Relaxed surfaces of PdSe (P42/mmc)

Miller indices refer to the conventional cell with roughly a = 3.7 Å, c = 6.5 Å. A slab's termination, or an adsorbate's site, needn't be the most stable one. Unless it was free, the lattice is the bulk crystal's, which may come from another functional.

A (110) slab (12 Pd and 12 Se atoms), relaxed in r2SCAN:
24
Lattice="5.1956 0 0 0 6.4811 0 0 0 29.8669" pbc="T T F"
Se 2.562 1.633 8.339
Se 2.562 4.849 8.339
Pd 4.127 3.241 9.081
Pd 3.685 0 9.713
Pd 1.434 3.241 9.829
Se 5.169 1.616 11.027
Se 5.169 4.865 11.027
Pd 1.385 0 12.215
Pd 3.924 3.241 12.389
Se 2.575 1.619 13.632
Se 2.575 4.862 13.632
Pd 1.219 3.241 14.876
Pd 3.817 0 14.991
Se 5.173 1.621 16.235
Se 5.173 4.86 16.235
Pd 1.326 0 17.478
Pd 3.983 3.241 17.652
Se 2.571 1.624 18.84
Se 2.571 4.857 18.84
Pd 4.032 0 20.038
Pd 1.087 3.241 20.154
Pd 1.529 0 20.786
Se 5.16 1.608 21.528
Se 5.16 4.873 21.528

A (110) slab (12 Pd and 12 Se atoms), relaxed in r2SCAN with the first 8 atoms held:
24
Lattice="5.1956 0 0 0 6.4811 0 0 0 28.568" pbc="T T F"
Se 0 1.62 12.336
Se 0 4.861 12.336
Pd 1.299 0 13.635
Pd 3.897 3.241 13.635
Se 2.598 1.62 14.933
Se 2.598 4.861 14.933
Pd 3.897 0 16.232
Pd 1.299 3.241 16.232
Se 4.913 1.273 7.101
Se 4.913 5.205 7.101
Pd 3.867 3.24 8.383
Pd 1.243 6.48 8.482
Se 2.592 1.62 9.729
Se 2.593 4.861 9.729
Pd 3.913 0 11.02
Pd 1.31 3.24 11.034
Se 0.035 1.582 17.558
Se 5.158 4.821 17.558
Pd 3.847 3.186 19.036
Pd 1.339 6.427 19.041
Pd 3.947 0.399 19.352
Pd 1.238 3.641 19.361
Se 2.264 1.761 20.467
Se 2.928 5.001 20.467

A (001) slab (8 Pd and 8 Se atoms), relaxed in r2SCAN:
16
Lattice="3.6739 0 0 0 7.3477 0 0 0 27.2423" pbc="T T F"
Se 0 4.048 8.688
Se 0 6.973 8.688
Pd 0 1.837 9.772
Pd 1.837 4.066 10.343
Pd 1.837 6.955 10.343
Se 0 3.732 11.978
Se 0 7.289 11.978
Pd 0 1.837 13.584
Pd 0 5.511 13.658
Se 0 0.059 15.264
Se 0 3.615 15.264
Pd 1.837 0.392 16.899
Pd 1.837 3.282 16.899
Pd 0 5.511 17.471
Se 0 0.374 18.555
Se 0 3.299 18.555

A (101) slab (10 Pd and 10 Se atoms), relaxed in r2SCAN:
20
Lattice="3.6739 0 0 0 7.45 0 0 0 28.6624" pbc="T T F"
Se 0 4.03 7.295
Pd 0 1.81 8.082
Pd 1.837 5.346 8.258
Se 0 6.887 8.767
Se 0 2.431 10.364
Pd 1.837 3.918 10.981
Pd 0 0.104 11.123
Se 0 5.258 11.919
Se 0 0.613 13.534
Pd 1.837 2.015 14.331
Pd 0 5.74 14.331
Se 0 3.417 15.128
Se 0 6.222 16.743
Pd 0 3.926 17.539
Pd 1.837 0.112 17.681
Se 0 1.598 18.299
Se 0 4.593 19.895
Pd 1.837 6.134 20.404
Pd 0 2.219 20.58
Se 0 0 21.367

A (103) slab (28 Pd and 28 Se atoms), relaxed in r2SCAN:
56
Lattice="7.3477 0 0 0 12.7859 0 0 0 26.3847" pbc="T T F"
Se 4.311 0.278 7.119
Se 6.722 0.278 7.119
Pd 4.065 2.643 7.723
Pd 6.967 2.643 7.723
Se 3.707 4.963 8.041
Se 7.326 4.963 8.041
Se 3.715 10.026 8.948
Se 7.318 10.026 8.948
Pd 1.842 5.692 9.464
Pd 5.516 5.736 9.486
Pd 3.968 12.482 9.515
Pd 7.065 12.482 9.515
Pd 5.516 8.531 9.613
Pd 1.842 8.565 9.626
Se 3.705 2.095 10.005
Se 7.328 2.095 10.005
Se 0.027 7.027 10.709
Se 3.658 7.027 10.709
Pd 1.842 3.246 11.145
Pd 5.516 3.266 11.171
Pd 0.005 9.589 11.46
Pd 3.68 9.589 11.46
Se 0.001 11.949 11.867
Se 3.684 11.949 11.867
Se 0.018 4.137 12.55
Se 3.666 4.137 12.55
Pd 1.842 0.118 13.168
Pd 5.516 0.118 13.168
Pd 0.057 6.511 13.168
Pd 3.627 6.511 13.168
Se 0.018 8.885 13.785
Se 3.666 8.885 13.785
Se 0.001 1.073 14.468
Se 3.684 1.073 14.468
Pd 0.005 3.433 14.875
Pd 3.68 3.433 14.875
Pd 1.842 9.777 15.191
Pd 5.516 9.756 15.164
Se 0.027 5.995 15.626
Se 3.658 5.995 15.626
Se 3.705 10.928 16.33
Se 7.328 10.928 16.33
Pd 1.842 4.457 16.709
Pd 5.516 4.491 16.722
Pd 3.968 0.54 16.82
Pd 7.065 0.54 16.82
Pd 5.516 7.286 16.85
Pd 1.842 7.33 16.871
Se 3.715 2.996 17.387
Se 7.318 2.996 17.387
Se 3.707 8.06 18.294
Se 7.326 8.06 18.294
Pd 4.065 10.379 18.612
Pd 6.967 10.379 18.612
Se 4.311 12.745 19.216
Se 6.722 12.745 19.216

A (201) slab (28 Pd and 28 Se atoms), relaxed in r2SCAN:
56
Lattice="7.3477 0 0 0 13.4729 0 0 0 26.6512" pbc="T T F"
Se 3.705 10.581 8.014
Se 7.306 10.581 8.014
Se 0.013 0.377 8.232
Se 3.65 0.377 8.232
Pd 1.832 2.042 8.464
Pd 1.832 12.108 8.52
Pd 5.505 12.122 8.522
Se 0.07 3.739 8.955
Se 3.593 3.739 8.955
Pd 4.01 8.677 9.378
Pd 7.001 8.677 9.378
Pd 1.832 5.116 10.041
Pd 3.879 1.664 10.326
Pd 7.132 1.664 10.326
Pd 5.505 4.877 10.259
Se 3.746 6.541 10.584
Se 7.265 6.541 10.584
Pd 1.832 11.488 11.339
Se 0.007 9.847 11.426
Se 3.656 9.847 11.426
Pd 5.505 11.455 11.446
Se 3.692 13.084 11.692
Se 7.319 13.084 11.692
Se 3.684 2.756 12.57
Se 7.326 2.756 12.57
Pd 3.695 7.73 12.735
Pd 7.316 7.73 12.735
Pd 1.832 4.217 13.31
Pd 5.505 4.217 13.31
Pd 3.695 0.704 13.886
Pd 7.316 0.704 13.886
Se 3.684 5.678 14.051
Se 7.326 5.678 14.051
Se 3.692 8.823 14.929
Se 7.319 8.823 14.929
Pd 5.505 10.452 15.175
Se 0.007 12.059 15.195
Se 3.656 12.059 15.195
Pd 1.832 10.419 15.282
Se 3.746 1.893 16.037
Se 7.265 1.893 16.037
Pd 3.879 6.77 16.295
Pd 7.132 6.77 16.295
Pd 5.505 3.557 16.361
Pd 1.832 3.318 16.58
Pd 4.01 13.229 17.243
Pd 7.001 13.229 17.243
Se 0.07 4.695 17.665
Se 3.593 4.695 17.665
Pd 1.832 9.799 18.101
Pd 5.505 9.785 18.099
Pd 1.832 6.391 18.157
Se 0.013 8.056 18.389
Se 3.65 8.056 18.389
Se 3.705 11.325 18.607
Se 7.306 11.325 18.607

A (001) slab (16 Pd and 16 Se atoms), relaxed in r2SCAN:
32
Lattice="7.3477 0 0 3.6739 7.3477 0 0 0 27.2423" pbc="T T F"
Se 3.631 4.014 8.705
Se 7.369 4.015 8.705
Se 3.679 6.976 8.698
Se 7.321 6.977 8.698
Pd 4.15 1.82 9.56
Pd 6.845 1.819 9.554
Pd 9.174 3.983 10.374
Pd 5.5 4.118 10.369
Pd 9.173 6.865 10.378
Pd 5.5 7.054 10.353
Se 3.681 3.745 12.001
Se 7.321 3.744 12
Se 3.664 7.278 11.994
Se 7.336 7.28 11.994
Pd 3.79 1.836 13.583
Pd 7.246 1.835 13.584
Pd 3.79 5.515 13.671
Pd 7.247 5.514 13.672
Se 3.7 0.07 15.26
Se 7.372 0.072 15.261
Se 3.716 3.605 15.255
Se 7.356 3.605 15.254
Pd 5.537 0.296 16.902
Pd 1.863 0.484 16.877
Pd 5.537 3.232 16.886
Pd 1.862 3.367 16.881
Pd 4.192 5.53 17.7
Pd 6.886 5.53 17.695
Se 3.667 3.335 18.55
Se 3.716 0.373 18.557
Se 7.357 0.374 18.557
Se 7.405 3.336 18.55
